Relaxed structures: Si0.46875Ge0.4375Sn0.09375/Si0.71875Ge0.28125 on Si(001)

Each layer is strained to the substrate's lattice, and an alloy is one quasirandom cell.

A superlattice of the two layers (Ge33Si58Sn5), relaxed in r2SCAN:
96
Lattice="7.682 0 0 0 7.682 0 0 0 33.8895" pbc="T T T"
Si 3.842 0.002 0.711
Si 3.817 3.837 0.738
Sn 0.019 3.88 0.689
Si 0.002 7.652 0.651
Ge 1.901 7.627 2.094
Ge 5.786 7.659 2.094
Si 2.016 3.893 2.202
Ge 5.664 3.852 2.216
Ge 1.829 1.928 3.471
Ge 5.855 1.886 3.576
Si 1.944 5.755 3.599
Ge 5.736 5.786 3.648
Si 0.051 1.923 5.002
Ge 0.043 5.747 5.038
Sn 3.794 1.885 5.061
Ge 3.794 5.796 5.099
Ge 0.073 0.041 6.46
Ge 0.041 3.786 6.491
Ge 3.81 3.904 6.61
Si 3.774 7.609 6.579
Ge 5.744 0.068 7.826
Si 5.79 3.753 7.882
Si 1.899 3.841 8.021
Si 1.942 7.673 7.978
Si 1.94 1.897 9.362
Ge 5.728 1.918 9.375
Sn 5.781 5.749 9.388
Si 1.914 5.779 9.359
Si 0.029 1.814 10.703
Si 3.794 1.925 10.827
Si 0.139 5.89 10.796
Ge 3.718 5.744 10.915
Si 0.042 0.019 12.19
Si 3.81 0.04 12.236
Sn 0.058 3.841 12.209
Si 3.771 3.79 12.29
Ge 5.784 7.671 13.577
Ge 5.671 3.845 13.696
Ge 1.908 7.679 13.669
Si 2.001 3.851 13.793
Ge 1.83 1.922 15.117
Ge 5.863 1.888 15.07
Si 1.936 5.768 15.121
Ge 5.741 5.788 15.118
Ge 0.024 5.766 16.549
Sn 3.858 1.909 16.626
Si 7.678 1.92 16.583
Ge 3.812 5.774 16.584
Si 0.006 0.02 17.973
Si 7.678 3.827 17.958
Si 3.844 3.943 18.08
Ge 3.831 7.584 18.158
Si 5.825 0.003 19.411
Si 1.891 3.86 19.366
Si 5.789 3.85 19.37
Si 1.851 7.671 19.442
Si 1.909 1.949 20.745
Si 5.772 1.935 20.745
Si 1.876 5.741 20.775
Ge 5.811 5.758 20.798
Si 3.836 1.949 22.099
Si 0.004 1.957 22.117
Si 3.811 5.739 22.107
Si 0.036 5.733 22.197
Ge 0.042 0.02 23.524
Ge 3.798 -0.001 23.489
Si 3.851 3.847 23.487
Si 7.671 3.828 23.523
Ge 1.923 3.84 24.907
Si 5.758 3.846 24.855
Ge 5.752 7.681 24.912
Si 1.93 0.005 24.964
Si 1.941 1.916 26.303
Ge 5.739 1.968 26.299
Ge 5.768 5.716 26.322
Si 1.913 5.77 26.323
Ge 0.03 1.928 27.719
Si 3.811 1.967 27.675
Si 3.816 5.721 27.684
Si 0.024 5.755 27.727
Ge 3.836 0.011 29.011
Si 3.82 3.836 29.083
Si 0.017 3.861 29.115
Si 0.004 7.662 29.103
Si 1.94 0.001 30.438
Si 5.742 0.029 30.418
Si 5.75 3.814 30.431
Si 1.929 3.841 30.483
Si 1.939 1.898 31.819
Si 5.737 1.908 31.819
Si 1.96 5.784 31.81
Ge 5.712 5.774 31.791
Si 0.001 1.818 33.128
Si 0.014 5.873 33.074
Si 3.833 1.92 33.233
Si 3.819 5.76 33.256
